Relaxed structures from a DFT study of these cases:
- an O vacancy near the interface of amorphous SiO2 on amorphous InGaZnO4 (model 2)
- an O vacancy with added H near the interface of amorphous SiO2 on amorphous InGaZnO4 (model 2)

They can include metastable forms and reference structures, such as a clean host or a free molecule. Learned potentials proposed many of the starting structures, and made any amorphous part.

A periodic cell (Ga20HIn20O149Si35Zn20, charge +3), relaxed in HSE06:
245
Lattice="11 0 0 0 11 0 0 0 26.7144" pbc="T T T"
In 0.004 9.049 0.022
Zn 9.022 1.176 0.173
O 6.978 1.435 0.155
O 3.57 9.032 0.155
Zn 10.753 3.538 0.546
O 7.243 3.917 0.516
O 6.697 6.853 0.712
Zn 5.869 0.083 0.826
O 6.812 9.431 0.871
O 9.738 10.568 0.929
Ga 2.567 10.51 1.056
Zn 2.682 7.561 1.202
O 9.799 7.886 1.309
O 4.242 0.053 1.746
Zn 2.388 2.564 1.672
O 3.968 6.24 1.702
O 9.6 2.439 1.8
O 1.479 9.185 1.793
O 1.05 4.1 1.958
O 9.076 5.358 2.005
O 1.629 0.857 2.104
Zn 10.75 6.556 2.244
In 8.52 9.246 2.199
Zn 10.588 0.716 2.354
In 7.925 3.464 2.53
In 5.73 6.671 2.557
O 1.497 6.838 2.953
O 3.431 3.289 3.084
In 2.833 5.248 3.136
O 6.649 2.064 3.367
O 7.454 7.673 3.396
Ga 4.588 10.269 3.4
O 8.981 10.819 3.485
O 6.783 5.106 3.602
Ga 1.666 8.6 3.589
In 0.055 3.547 3.664
Ga 8.51 6.041 3.71
O 3.564 8.767 3.717
O 6.377 10.219 3.747
Zn 4.851 2.397 3.988
Zn 1.957 0.783 4.111
Ga 7.426 0.677 4.312
O 0.251 1.647 4.3
O 9.191 4.086 4.317
O 10.045 6.811 4.338
O 3.869 0.617 4.449
O 4.442 6.251 4.436
O 0.959 9.995 4.602
O 1.516 4.66 5.017
Zn 10.14 0.101 5.091
Zn 6.92 8.699 5.059
Ga 5.796 5.173 5.269
Ga 3.746 7.711 5.445
O 8.643 1.323 5.591
O 4.648 3.675 5.588
O 1.818 7.776 5.554
In 0.286 6.344 5.908
Ga 2.813 3.685 5.981
O 5.065 9.004 5.951
O 6.676 6.767 6.122
O 8.331 9.575 6.081
O 6.167 0.991 6.226
In 9.025 3.234 6.273
In 4.357 0.02 6.418
O 2.532 1.871 6.372
O 7.116 4.271 6.354
Ga 1.149 9.482 6.439
O 0.044 10.977 6.897
O 9.628 5.343 6.952
O 3.955 6.784 7.124
Zn 7.844 0.409 7.199
Zn 6.146 2.747 7.153
Ga 7.816 5.833 7.237
Ga 0.931 1.514 7.281
O 10.849 2.982 7.303
O 2.737 9.906 7.255
Zn 5.605 7.773 7.472
O 10.945 8.364 7.488
Ga 9.145 8.881 7.514
O 2.772 4.167 7.759
O 8.005 2.331 8.076
Zn 10.932 4.581 8.321
Ga 2.957 5.908 8.345
O 1.081 6.152 8.308
O 8.405 7.391 8.317
Zn 3.399 2.416 8.402
O 4.458 0.591 8.53
O 8.445 10.176 8.723
O 5.285 3.103 8.893
O 1.734 1.543 8.977
O 7.105 5.377 8.977
O 5.497 8.791 9.041
In 3.601 9.703 9.128
Ga 0.663 7.83 9.245
Ga 8.564 2.768 9.74
O 2.574 7.867 9.696
Ga 5.604 4.686 9.807
Ga 8.626 6.234 9.797
O 4.008 5.659 9.924
Zn 9.899 10.725 9.936
O 9.49 4.491 9.971
O 9.977 1.656 10.08
O 0.411 9.521 10.123
In 7.152 9.169 10.157
In 5.278 1.312 10.276
Ga 0.717 2.134 10.33
O 10.434 6.978 10.465
O 1.277 3.853 10.837
O 7.322 2.136 11.034
O 3.516 10.666 11.017
O 7.884 7.344 11.095
Ga 3.579 7.158 11.174
O 4.322 2.893 11.299
Zn 10.935 5.173 11.251
O 6.142 10.67 11.346
O 8.796 9.925 11.464
O 6.255 4.884 11.589
Ga 2.943 4.028 11.65
In 1.594 10.137 11.705
O 0.94 1.11 11.798
O 5.197 7.911 11.816
In 9.622 8.129 12.214
Zn 6.036 3.204 12.348
O 2.969 5.788 12.349
O 2.736 8.456 12.432
In 7.707 0.525 12.466
In 6.56 6.609 12.614
In 4.548 9.757 12.629
O 10.889 6.178 12.945
O 2.749 3.446 13.449
Zn 1.533 7.239 13.382
O 0.276 8.97 13.359
O 6.213 1.817 13.547
In 1.344 1.936 13.595
H 10.597 5.655 13.703
O 8.254 7.248 13.698
O 1.96 10.913 13.838
O 10.712 3.133 14.082
O 8.426 10.759 14.162
O 5.321 10.533 14.322
In 3.454 5.109 14.379
O 5.361 6.07 14.378
Si 0.927 9.914 14.577
Si 5.54 1.042 14.831
O 2.224 6.575 15.147
O 4.048 1.629 15.28
Si 8.386 7.425 15.323
O 10.787 10.779 15.298
Si 9.229 10.297 15.447
O 9.321 8.685 15.599
O 1.732 9.031 15.642
Si 10.691 2.993 15.676
Si 5.441 7.009 15.746
O 4.264 8.113 15.663
O 1.394 2.404 15.784
O 6.884 7.668 15.876
O 6.622 1.357 16.003
O 9.061 6.121 15.953
O 9.34 2.182 16.073
Si 2.709 7.843 16.087
Si 3.002 2.402 16.233
O 3.663 3.957 16.276
O 10.726 4.298 16.617
Si 8.066 1.379 16.762
O 8.598 10.861 16.817
O 5.101 6.009 16.949
Si 9.612 5.308 17.253
Si 4.628 4.586 17.521
O 2.628 7.609 17.649
O 2.991 1.849 17.705
O 5.895 3.679 17.824
O 8.362 4.546 17.897
O 7.825 2.008 18.217
O 10.286 6.288 18.316
O 0.633 0.802 18.518
Si 7.338 3.501 18.574
O 3.671 4.75 18.764
Si 1.919 1.747 18.917
Si 2.57 7.935 19.241
O 1.375 3.207 19.317
O 9.812 9.764 19.377
O 2.971 9.463 19.532
Si 10.782 0.037 19.693
O 1.099 7.535 19.724
Si 10.802 6.595 19.83
O 3.613 7.022 20.036
O 2.833 1.072 20.054
O 7.251 3.727 20.145
Si 3.788 5.445 20.238
O 9.868 1.139 20.462
O 0.116 5.171 20.541
O 9.717 7.465 20.645
Si 2.516 10.587 20.612
Si 1.236 4.014 20.723
Si 9.255 9.008 20.743
O 0.922 10.488 20.706
O 5.254 5.269 20.799
O 2.633 4.744 21.106
O 7.664 9.063 21.057
Si 6.468 4.41 21.389
O 0.931 2.875 21.816
Si 9.334 0.617 21.911
O 7.718 0.552 22.014
O 9.781 10.015 21.953
O 3.145 10.458 22.055
O 7.416 5.416 22.171
O 5.829 3.239 22.276
Si 7.196 10.018 22.309
O 5.609 9.879 22.367
O 9.991 1.562 23.036
Si 4.367 10.613 23.068
Si 0.431 2.287 23.224
O 4.819 1.112 23.416
O 9.656 5.005 23.375
O 8.781 7.394 23.351
Si 8.27 5.854 23.464
Si 5.274 2.628 23.633
O 7.791 9.705 23.793
O 1.373 1.23 24.03
O 3.938 3.389 24.195
O 0.492 3.504 24.268
O 0.959 6.027 24.268
Si 8.855 8.63 24.388
O 3.889 9.932 24.437
Si 10.793 4.926 24.484
O 6.432 2.793 24.761
O 7.525 5.567 24.836
O 3.231 7.346 24.803
O 10.289 9.144 24.829
Si 2.065 6.383 25.385
O 5.6 8.295 25.43
Si 4.022 8.641 25.373
Si 1.216 1.273 25.649
Si 3.46 3.543 25.719
O 8.183 8.078 25.797
O 2.75 4.972 25.934
O 10.225 4.95 26.024
O 10.803 1.838 26.197
O 1.543 10.809 26.244
O 2.388 2.368 26.259
Si 6.347 2.883 26.371
Si 6.749 8.195 26.522
O 1.312 7.159 26.588
O 4.749 3.184 26.686
In 8.344 5.717 26.701

A periodic cell (Ga20In20O150Si35Zn20), relaxed in r2SCAN:
245
Lattice="11 0 0 0 11 0 0 0 26.7144" pbc="T T T"
In 10.985 9.028 0.015
O 6.999 1.495 0.131
In 8.431 5.85 0.09
Zn 9.023 1.163 0.206
O 3.533 8.998 0.171
O 7.234 4.007 0.542
Zn 10.729 3.521 0.577
O 6.688 6.928 0.717
O 6.795 9.517 0.85
O 9.736 10.534 0.934
Zn 5.912 0.216 0.957
Ga 2.542 10.492 1.071
Zn 2.645 7.527 1.226
O 9.708 7.782 1.214
O 3.953 6.194 1.638
O 4.228 0.057 1.726
Zn 2.359 2.518 1.698
O 9.554 2.408 1.758
O 1.413 9.168 1.775
O 1.043 4.054 1.959
O 1.618 0.821 2.11
O 9.107 5.325 2.053
In 8.482 9.221 2.211
Zn 10.708 6.579 2.313
Zn 10.568 0.704 2.401
In 7.899 3.439 2.54
In 5.699 6.659 2.552
O 1.493 6.828 2.895
O 3.509 3.278 2.975
In 2.825 5.212 3.12
O 6.616 1.973 3.28
O 7.466 7.635 3.39
Ga 4.581 10.233 3.375
O 8.958 10.804 3.478
O 6.752 5.07 3.584
Ga 1.649 8.588 3.591
O 3.561 8.722 3.619
In 0.051 3.585 3.725
O 6.382 10.169 3.678
Ga 8.495 5.991 3.774
Zn 4.843 2.355 3.965
Zn 1.938 0.82 4.197
O 0.175 1.622 4.208
O 9.14 4.079 4.328
O 10.058 6.791 4.34
O 3.877 0.587 4.413
Ga 7.377 0.644 4.353
O 4.425 6.226 4.389
O 0.936 10.01 4.576
O 1.545 4.652 4.979
Zn 6.91 8.666 5.049
Zn 10.1 0.072 5.098
Ga 5.753 5.141 5.263
Ga 3.739 7.687 5.415
O 4.617 3.618 5.546
O 1.831 7.782 5.479
O 8.641 1.328 5.575
O 5.051 8.986 5.886
Ga 2.785 3.624 5.983
In 0.282 6.359 5.987
O 8.33 9.578 6.018
O 6.184 0.957 6.14
O 6.662 6.757 6.066
O 2.41 1.803 6.187
In 9.001 3.236 6.306
O 7.059 4.253 6.345
In 4.342 0.005 6.408
Ga 1.12 9.483 6.414
O 0.009 10.969 6.893
O 9.57 5.331 6.965
Zn 6.114 2.709 7.136
O 3.99 6.711 7.054
Zn 7.852 0.418 7.214
O 10.889 3.014 7.226
Ga 7.767 5.829 7.239
O 2.719 9.864 7.214
Ga 0.915 1.505 7.281
O 10.91 8.316 7.381
Zn 5.599 7.768 7.451
Ga 9.111 8.876 7.481
O 2.799 4.104 7.753
O 7.986 2.308 8.052
O 1.096 6.119 8.128
Ga 2.979 5.881 8.316
O 8.315 7.422 8.291
Zn 10.899 4.564 8.354
O 4.43 0.599 8.479
Zn 3.438 2.446 8.551
O 8.446 10.18 8.69
O 1.758 1.54 8.947
O 5.324 3.084 8.881
O 7.133 5.348 8.978
O 5.485 8.834 8.974
In 3.548 9.69 9.125
Ga 0.677 7.798 9.168
O 2.584 7.765 9.627
Ga 8.567 2.741 9.73
Ga 5.634 4.664 9.816
Ga 8.672 6.229 9.767
O 9.514 4.434 9.909
O 4.035 5.624 9.874
Zn 9.942 10.67 9.895
O 9.999 1.611 9.96
O 0.521 9.536 9.97
In 7.155 9.108 10.151
In 5.33 1.226 10.265
Ga 0.718 2.105 10.317
O 10.443 6.931 10.276
O 1.283 3.822 10.842
O 7.349 2.115 11.03
O 3.525 10.646 11.018
Ga 3.594 7.118 11.146
O 7.906 7.29 11.098
O 4.301 2.809 11.254
Zn 10.92 5.122 11.253
O 8.878 9.896 11.442
O 6.198 10.612 11.388
O 6.217 4.852 11.617
Ga 2.967 3.988 11.653
O 5.217 7.893 11.745
In 1.58 10.081 11.699
O 0.904 1.052 11.776
Zn 6.008 3.149 12.33
O 3.05 5.743 12.321
In 9.614 8.084 12.268
O 2.746 8.406 12.442
In 7.806 0.503 12.463
In 6.57 6.597 12.633
In 4.586 9.733 12.635
O 10.318 6.109 12.744
O 0.297 9.075 13.357
In 1.379 1.93 13.549
O 2.812 3.418 13.469
Zn 1.585 7.288 13.495
O 6.258 1.8 13.561
O 8.127 7.438 13.783
O 0.233 6.07 13.897
O 2.032 10.944 13.881
O 10.661 2.962 14.036
O 8.459 10.747 14.22
In 3.494 5.148 14.345
O 5.381 6.204 14.449
O 5.345 10.512 14.366
Si 0.972 9.958 14.598
Si 5.572 1.031 14.835
O 4.084 1.633 15.291
O 2.404 6.584 15.312
Si 8.365 7.495 15.39
O 10.84 10.808 15.367
Si 9.284 10.305 15.499
Si 10.695 3.01 15.626
O 9.38 8.696 15.703
O 1.755 9.04 15.662
O 1.419 2.468 15.779
Si 5.466 7.115 15.83
O 4.322 8.258 15.839
O 6.636 1.359 16.037
O 8.94 6.142 16.028
O 6.901 7.777 16.042
O 9.342 2.236 16.13
Si 3.028 2.441 16.196
Si 2.766 7.903 16.175
O 3.733 3.972 16.282
O 10.736 4.336 16.55
Si 8.085 1.399 16.783
O 8.649 10.892 16.871
O 5.118 6.077 17.021
Si 9.643 5.332 17.229
Si 4.662 4.627 17.52
O 2.998 1.872 17.68
O 2.607 7.722 17.752
O 5.95 3.752 17.869
O 8.475 4.543 18.01
O 7.821 2.013 18.255
O 10.375 6.309 18.287
O 0.633 0.801 18.496
Si 7.389 3.522 18.611
O 3.677 4.746 18.765
Si 1.913 1.775 18.866
O 1.334 3.222 19.282
Si 2.569 7.968 19.339
O 9.833 9.757 19.373
Si 10.778 0.055 19.675
O 3.002 9.478 19.697
Si 10.804 6.605 19.824
O 1.095 7.57 19.842
O 2.822 1.127 20.03
O 3.606 7.009 20.098
O 7.284 3.729 20.197
Si 3.782 5.423 20.241
O 9.838 1.147 20.434
O 0.1 5.178 20.553
O 9.669 7.452 20.615
Si 1.211 4.005 20.704
Si 9.234 9.005 20.724
O 0.909 10.56 20.735
Si 2.507 10.676 20.666
O 5.243 5.239 20.824
O 7.634 9.078 21.029
O 2.619 4.711 21.1
Si 6.457 4.382 21.423
O 0.905 2.847 21.787
Si 9.307 0.623 21.885
O 9.753 10.018 21.939
O 7.686 0.569 21.969
O 3.124 10.669 22.122
O 5.799 3.179 22.267
O 7.35 5.388 22.275
O 5.561 9.903 22.346
Si 7.155 10.038 22.278
O 9.963 1.56 23.018
Si 4.363 10.648 23.127
Si 0.415 2.272 23.21
O 8.741 7.42 23.335
O 9.643 5.024 23.384
Si 8.257 5.872 23.521
O 4.918 1.085 23.587
Si 5.297 2.641 23.68
O 7.764 9.74 23.757
O 1.353 1.212 24.014
O 3.931 3.382 24.197
O 0.484 3.501 24.236
O 0.958 6.019 24.249
Si 8.832 8.669 24.367
O 3.823 9.897 24.429
Si 10.789 4.92 24.491
O 6.472 2.921 24.765
O 3.238 7.311 24.807
O 10.283 9.162 24.791
O 7.579 5.632 24.933
Si 2.052 6.366 25.388
O 5.584 8.328 25.412
Si 3.996 8.626 25.392
Si 1.206 1.248 25.645
Si 3.448 3.523 25.732
O 8.154 8.171 25.779
O 2.713 4.945 25.933
O 10.247 4.937 26.034
O 10.792 1.826 26.175
O 2.388 2.333 26.239
O 1.536 10.78 26.226
Si 6.374 2.962 26.385
Si 6.725 8.268 26.523
O 1.288 7.158 26.567
O 4.756 3.192 26.677
